Relaxed structures from a DFT study of HfCl4 adsorbed on fluorinated α-Al2O3(1-102), with 8.2 terminal F and 8.2 bridging F per nm²

They can include metastable forms and reference structures, such as a clean host or a free molecule. Learned potentials proposed many of the starting structures, and made any amorphous part.

A slab (Al60Cl4F40HfO70), relaxed in r2SCAN+rVV10 with the first 60 atoms held:
175
Lattice="10.7983 0 0 0.6738 11.2722 0 0 0 33" pbc="T T F"
F 8.85 0.266 5
F 0.411 1.904 5.001
F 4.666 2.52 5.001
F 7.024 4.159 5.001
F 0.482 4.775 5.001
F 2.84 6.413 5.001
F 7.095 7.029 5
F 9.453 8.667 5.001
F 2.911 9.284 5.001
F 5.269 10.922 5.001
F 1.98 0.335 6.452
F 6.678 0.714 6.452
F 8.594 2.59 6.452
F 2.493 2.968 6.452
F 4.409 4.844 6.452
F 9.107 5.222 6.452
F 11.023 7.099 6.452
F 4.922 7.477 6.452
F 6.838 9.353 6.452
F 0.738 9.731 6.452
Al 8.525 0.551 6.565
Al 0.829 1.789 6.566
Al 4.34 2.805 6.566
Al 7.442 4.043 6.566
Al 10.954 5.06 6.566
Al 3.258 6.297 6.566
Al 6.769 7.314 6.565
Al 9.871 8.552 6.565
Al 2.585 9.569 6.565
Al 5.686 10.806 6.566
O 10.213 0.896 7.395
O 4.372 1.134 7.395
O 6.029 3.15 7.395
O 10.986 3.389 7.395
O 1.844 5.405 7.395
O 6.801 5.643 7.395
O 8.458 7.659 7.395
O 2.617 7.898 7.395
O 4.273 9.914 7.395
O 9.231 10.152 7.395
Al 2.865 0.33 8.176
Al 6.187 1.45 8.176
Al 9.479 2.585 8.176
Al 2.002 3.704 8.176
Al 5.295 4.839 8.176
Al 8.616 5.959 8.176
Al 1.11 7.094 8.176
Al 4.431 8.213 8.176
Al 7.724 9.348 8.176
Al 11.045 10.468 8.176
O 8.004 1.367 8.489
O 1.796 1.802 8.488
O 3.819 3.622 8.489
O 8.411 4.057 8.489
O 10.433 5.876 8.489
O 4.226 6.311 8.489
O 6.248 8.13 8.489
O 10.84 8.565 8.489
O 2.063 10.385 8.489
O 6.655 10.82 8.489
O 10.099 2.156 9.842
O 1.725 6.669 9.849
O 8.333 8.923 9.849
O 10.348 10.736 9.846
O 5.487 1.723 9.853
O 1.315 3.981 9.851
O 5.909 4.417 9.852
O 7.917 6.238 9.85
O 3.738 8.493 9.854
O 4.148 11.178 9.857
Al 8.589 0.925 10.191
Al 1.113 2.058 10.199
Al 4.406 3.184 10.194
Al 7.724 4.3 10.191
Al 11.025 5.433 10.191
Al 3.535 6.552 10.193
Al 6.834 7.694 10.187
Al 10.151 8.808 10.186
Al 2.651 9.956 10.193
Al 5.959 11.084 10.193
O 7.091 0.097 10.929
O 1.232 0.348 10.927
O 2.919 2.348 10.918
O 7.832 2.588 10.867
O 9.529 4.606 10.9
O 3.668 4.855 10.925
O 5.345 6.863 10.92
O 10.27 7.11 10.919
O 1.159 9.109 10.916
O 6.087 9.374 10.919
Al 9.65 2.89 11.602
Al 5.49 5.153 11.629
Al 8.77 6.262 11.631
Al 1.274 7.397 11.637
Al 4.591 8.535 11.621
Al 7.892 9.663 11.621
Al 11.204 10.783 11.623
Al 3.022 0.666 11.667
Al 6.378 1.77 11.653
Al 2.169 4.007 11.664
O 9.441 0.946 11.946
O 4.853 0.549 11.995
O 0.663 2.799 11.974
O 5.288 3.226 11.977
O 7.296 5.044 11.991
O 1.09 5.489 11.968
O 3.092 7.31 11.979
O 7.691 7.739 11.97
O 9.701 9.538 11.966
O 3.514 9.994 11.979
O 8.905 3.097 13.218
O 2.798 3.583 13.331
O 4.795 5.424 13.341
O 9.371 5.85 13.336
O 5.167 8.115 13.342
O 7.209 9.911 13.348
O 1.005 10.288 13.325
O 2.336 0.903 13.389
O 6.96 1.341 13.406
O 0.591 7.643 13.363
Al 4.558 3.487 13.625
Al 3.693 6.894 13.646
Al 6.978 8.01 13.626
Al 10.289 9.083 13.621
Al 2.828 10.261 13.641
Al 5.457 0.108 13.655
Al 8.86 1.331 13.67
Al 1.1 2.455 13.748
Al 7.993 4.526 13.676
Al 0.387 5.695 13.654
O 10.572 1.421 14.349
O 4.727 1.809 14.425
O 6.404 3.82 14.426
O 0.639 4.111 14.395
O 7.108 6.367 14.407
O 8.807 8.299 14.445
O 4.622 10.582 14.435
O 9.573 10.79 14.402
O 2.234 6.111 14.465
O 2.973 8.579 14.452
Al 5.713 5.422 15.089
Al 11.303 11.085 15.057
Al 3.265 0.955 15.174
Al 6.407 2.131 15.196
Al 8.839 6.565 15.15
Al 1.542 7.668 15.24
Al 8.15 9.922 15.188
Al 2.203 4.412 15.253
Al 4.657 8.928 15.251
F 6.311 0.091 15.398
F 2.145 2.387 15.405
F 4.138 4.277 15.378
F 8.661 4.764 15.384
F 10.657 6.535 15.421
F 4.612 6.87 15.387
F 6.512 8.77 15.386
F 11.191 9.166 15.395
F 2.278 10.958 15.413
F 8.242 1.83 15.594
F 10.165 0.293 16.702
F 3.681 0.78 16.75
F 6.105 2.552 16.76
F 6.212 5.44 16.762
F 8.341 6.903 16.777
F 1.899 7.629 16.835
F 8.616 9.849 16.767
F 10.301 2.995 16.95
F 2.038 4.696 16.856
F 4.395 9.114 16.852
Al 9.277 1.747 17.184
Hf 7.272 6.055 18.488
Cl 8.139 1.405 18.847
Cl 9.299 5.23 19.172
Cl 6.892 8.161 19.277
Cl 5.816 4.765 19.708

A slab (Al60Cl4F40HfO70), relaxed in r2SCAN+rVV10 with the first 60 atoms held:
175
Lattice="10.7983 0 0 0.6738 11.2722 0 0 0 33" pbc="T T F"
F 8.85 0.266 5
F 0.411 1.904 5.001
F 4.666 2.52 5.001
F 7.024 4.159 5.001
F 0.482 4.775 5.001
F 2.84 6.413 5.001
F 7.095 7.029 5
F 9.453 8.667 5.001
F 2.911 9.284 5.001
F 5.269 10.922 5.001
F 1.98 0.335 6.452
F 6.678 0.714 6.452
F 8.594 2.59 6.452
F 2.493 2.968 6.452
F 4.409 4.844 6.452
F 9.107 5.222 6.452
F 11.023 7.099 6.452
F 4.922 7.477 6.452
F 6.838 9.353 6.452
F 0.738 9.731 6.452
Al 8.525 0.551 6.565
Al 0.829 1.789 6.566
Al 4.34 2.805 6.566
Al 7.442 4.043 6.566
Al 10.954 5.06 6.566
Al 3.258 6.297 6.566
Al 6.769 7.314 6.565
Al 9.871 8.552 6.565
Al 2.585 9.569 6.565
Al 5.686 10.806 6.566
O 10.213 0.896 7.395
O 4.372 1.134 7.395
O 6.029 3.15 7.395
O 10.986 3.389 7.395
O 1.844 5.405 7.395
O 6.801 5.643 7.395
O 8.458 7.659 7.395
O 2.617 7.898 7.395
O 4.273 9.914 7.395
O 9.231 10.152 7.395
Al 2.865 0.33 8.176
Al 6.187 1.45 8.176
Al 9.479 2.585 8.176
Al 2.002 3.704 8.176
Al 5.295 4.839 8.176
Al 8.616 5.959 8.176
Al 1.11 7.094 8.176
Al 4.431 8.213 8.176
Al 7.724 9.348 8.176
Al 11.045 10.468 8.176
O 8.004 1.367 8.489
O 1.796 1.802 8.488
O 3.819 3.622 8.489
O 8.411 4.057 8.489
O 10.433 5.876 8.489
O 4.226 6.311 8.489
O 6.248 8.13 8.489
O 10.84 8.565 8.489
O 2.063 10.385 8.489
O 6.655 10.82 8.489
O 5.49 1.723 9.85
O 10.092 2.145 9.841
O 1.311 3.993 9.844
O 5.914 4.417 9.851
O 7.923 6.24 9.853
O 1.72 6.665 9.859
O 3.734 8.488 9.856
O 8.339 8.922 9.852
O 10.35 10.741 9.857
O 4.15 11.166 9.851
Al 8.583 0.927 10.196
Al 1.106 2.045 10.187
Al 4.413 3.179 10.188
Al 7.729 4.302 10.192
Al 11.016 5.436 10.19
Al 3.538 6.555 10.189
Al 6.838 7.693 10.193
Al 10.157 8.815 10.194
Al 2.642 9.952 10.196
Al 5.966 11.081 10.193
O 7.094 0.091 10.915
O 1.23 0.34 10.922
O 2.917 2.332 10.861
O 7.833 2.587 10.862
O 9.534 4.605 10.902
O 3.671 4.861 10.905
O 5.345 6.863 10.928
O 10.279 7.11 10.932
O 1.156 9.107 10.93
O 6.089 9.37 10.921
Al 3.036 0.662 11.634
Al 6.368 1.779 11.649
Al 9.643 2.877 11.607
Al 2.181 4.009 11.602
Al 5.489 5.14 11.633
Al 8.779 6.264 11.643
Al 1.267 7.392 11.646
Al 4.593 8.54 11.62
Al 7.898 9.67 11.627
Al 11.198 10.8 11.646
O 0.66 2.785 11.93
O 4.843 0.546 11.981
O 9.456 0.963 12.01
O 5.271 3.233 11.982
O 7.298 5.049 11.993
O 1.105 5.478 12.008
O 3.087 7.304 11.983
O 7.699 7.742 11.977
O 9.706 9.552 11.984
O 3.509 9.992 11.979
O 8.896 3.115 13.202
O 2.766 3.5 13.221
O 6.918 1.327 13.345
O 4.781 5.412 13.342
O 9.401 5.858 13.339
O 2.342 0.907 13.358
O 0.617 7.665 13.386
O 5.166 8.116 13.351
O 7.217 9.915 13.35
O 0.992 10.335 13.358
Al 5.483 0.138 13.644
Al 1.27 2.453 13.612
Al 4.482 3.507 13.642
Al 3.716 6.873 13.621
Al 6.99 8.038 13.632
Al 2.808 10.295 13.633
Al 7.974 4.523 13.667
Al 0.441 5.606 13.707
Al 10.3 9.156 13.652
Al 8.816 1.39 13.764
O 6.386 3.835 14.437
O 0.485 3.984 14.388
O 7.118 6.383 14.398
O 2.979 8.597 14.429
O 4.644 10.606 14.421
O 4.695 1.846 14.468
O 8.827 8.327 14.453
O 9.614 10.818 14.476
O 10.646 1.577 14.554
O 2.283 6.115 14.556
Al 5.761 5.409 15.134
Al 8.855 6.581 15.092
Al 1.512 7.731 15.07
Al 3.284 0.919 15.224
Al 4.674 8.961 15.204
Al 8.177 9.96 15.245
Al 6.407 2.169 15.259
Al 11.296 11.183 15.252
F 6.308 0.087 15.397
F 8.148 1.891 15.389
F 8.682 4.769 15.36
F 10.682 6.474 15.402
F 4.61 6.86 15.402
F 6.488 8.763 15.39
F 2.349 10.951 15.374
F 2.015 2.269 15.511
F 4.13 4.428 15.48
F 11.233 9.093 15.452
Al 0.371 3.175 15.941
Al 2.788 5.574 16.345
F 1.546 4.416 16.677
F 1.968 7.191 16.68
F 3.689 0.76 16.803
F 6.017 2.552 16.808
F 6.357 5.456 16.759
F 8.457 6.879 16.757
F 4.25 9.081 16.781
F 8.533 9.729 16.828
F 10.41 0.075 16.87
Cl 9.938 3.022 17.588
F 3.779 5.637 17.652
Hf 7.452 6.103 18.493
Cl 6.194 7.881 19.142
Cl 9.519 6.339 19.502
Cl 6.685 4.245 19.59

A slab (Al60F40O70), relaxed in r2SCAN+rVV10 with the first 60 atoms held:
170
Lattice="10.7983 0 0 0.6738 11.2722 0 0 0 29" pbc="T T F"
F 8.85 0.266 5
F 0.411 1.904 5.001
F 4.666 2.52 5.001
F 7.024 4.159 5.001
F 0.482 4.775 5.001
F 2.84 6.413 5.001
F 7.095 7.029 5
F 9.453 8.667 5.001
F 2.911 9.284 5.001
F 5.269 10.922 5.001
F 1.98 0.335 6.452
F 6.678 0.714 6.452
F 8.594 2.59 6.452
F 2.493 2.968 6.452
F 4.409 4.844 6.452
F 9.107 5.222 6.452
F 11.023 7.099 6.452
F 4.922 7.477 6.452
F 6.838 9.353 6.452
F 0.738 9.731 6.452
Al 8.525 0.551 6.565
Al 0.829 1.789 6.566
Al 4.34 2.805 6.566
Al 7.442 4.043 6.566
Al 10.954 5.06 6.566
Al 3.258 6.297 6.566
Al 6.769 7.314 6.565
Al 9.871 8.552 6.565
Al 2.585 9.569 6.565
Al 5.686 10.806 6.566
O 10.213 0.896 7.395
O 4.372 1.134 7.395
O 6.029 3.15 7.395
O 10.986 3.389 7.395
O 1.844 5.405 7.395
O 6.801 5.643 7.395
O 8.458 7.659 7.395
O 2.617 7.898 7.395
O 4.273 9.914 7.395
O 9.231 10.152 7.395
Al 2.865 0.33 8.176
Al 6.187 1.45 8.176
Al 9.479 2.585 8.176
Al 2.002 3.704 8.176
Al 5.295 4.839 8.176
Al 8.616 5.959 8.176
Al 1.11 7.094 8.176
Al 4.431 8.213 8.176
Al 7.724 9.348 8.176
Al 11.045 10.468 8.176
O 8.004 1.367 8.489
O 1.796 1.802 8.488
O 3.819 3.622 8.489
O 8.411 4.057 8.489
O 10.433 5.876 8.489
O 4.226 6.311 8.489
O 6.248 8.13 8.489
O 10.84 8.565 8.489
O 2.063 10.385 8.489
O 6.655 10.82 8.489
O 5.491 1.732 9.847
O 10.099 2.16 9.848
O 8.336 8.914 9.849
O 10.352 10.743 9.848
O 1.312 3.981 9.855
O 5.905 4.413 9.853
O 7.92 6.235 9.852
O 1.723 6.665 9.853
O 3.735 8.489 9.853
O 4.152 11.174 9.851
Al 8.591 0.925 10.184
Al 1.116 2.047 10.193
Al 4.406 3.18 10.192
Al 7.721 4.301 10.187
Al 11.022 5.436 10.191
Al 3.539 6.563 10.192
Al 6.831 7.699 10.194
Al 10.146 8.82 10.19
Al 2.65 9.952 10.194
Al 5.965 11.068 10.198
O 7.102 0.08 10.867
O 1.231 0.343 10.901
O 2.917 2.352 10.924
O 7.852 2.602 10.902
O 9.529 4.605 10.92
O 3.662 4.859 10.927
O 5.34 6.856 10.923
O 10.275 7.113 10.915
O 1.156 9.111 10.912
O 6.084 9.357 10.909
Al 3.054 0.637 11.647
Al 6.358 1.744 11.621
Al 9.654 2.888 11.625
Al 2.172 4.018 11.645
Al 5.458 5.144 11.637
Al 8.779 6.287 11.618
Al 1.276 7.412 11.63
Al 4.596 8.538 11.638
Al 7.884 9.68 11.64
Al 11.216 10.785 11.629
O 4.859 0.535 11.98
O 9.467 0.972 11.969
O 0.668 2.798 11.983
O 5.278 3.226 11.981
O 7.278 5.046 11.973
O 1.084 5.479 11.981
O 3.088 7.304 11.978
O 7.692 7.731 11.976
O 9.703 9.563 11.978
O 3.505 9.98 11.984
O 6.982 1.28 13.237
O 2.292 0.878 13.305
O 8.965 3.135 13.347
O 9.368 5.844 13.335
O 0.591 7.658 13.345
O 7.192 9.911 13.327
O 0.985 10.339 13.334
O 2.766 3.597 13.361
O 4.792 5.42 13.361
O 5.166 8.087 13.357
Al 8.707 1.24 13.617
Al 1.275 2.339 13.649
Al 7.93 4.612 13.605
Al 0.39 5.763 13.648
Al 3.685 6.901 13.646
Al 6.992 8.058 13.639
Al 10.323 9.143 13.648
Al 5.531 0.236 13.75
Al 4.603 3.369 13.666
Al 2.809 10.286 13.664
O 4.64 1.762 14.407
O 6.42 3.829 14.43
O 0.546 4.066 14.43
O 2.206 6.078 14.439
O 7.159 6.333 14.418
O 8.82 8.342 14.433
O 10.537 1.577 14.47
O 2.977 8.555 14.458
O 4.598 10.591 14.465
O 9.576 10.855 14.464
Al 5.703 5.463 15.057
Al 2.261 4.38 15.201
Al 8.849 6.691 15.226
Al 3.353 0.911 15.311
Al 9.968 3.169 15.272
Al 1.557 7.681 15.27
Al 4.67 8.958 15.264
Al 8.164 9.948 15.281
Al 11.249 11.175 15.289
F 2.141 2.349 15.366
F 4.139 4.229 15.379
F 8.768 4.629 15.364
F 10.676 6.5 15.385
F 6.498 8.709 15.378
F 11.199 9.134 15.384
F 2.275 10.993 15.38
F 6.997 11.259 15.397
F 4.629 6.815 15.456
F 8.235 2.251 15.617
Al 6.741 3.102 16.071
F 6.345 4.782 16.608
F 10.235 0.233 16.848
F 2.004 4.65 16.788
F 8.408 6.807 16.796
F 1.93 7.542 16.846
F 8.655 9.69 16.816
F 3.58 0.775 16.914
F 10.339 3.186 16.861
F 4.355 9.117 16.852
F 5.959 2.156 17.114
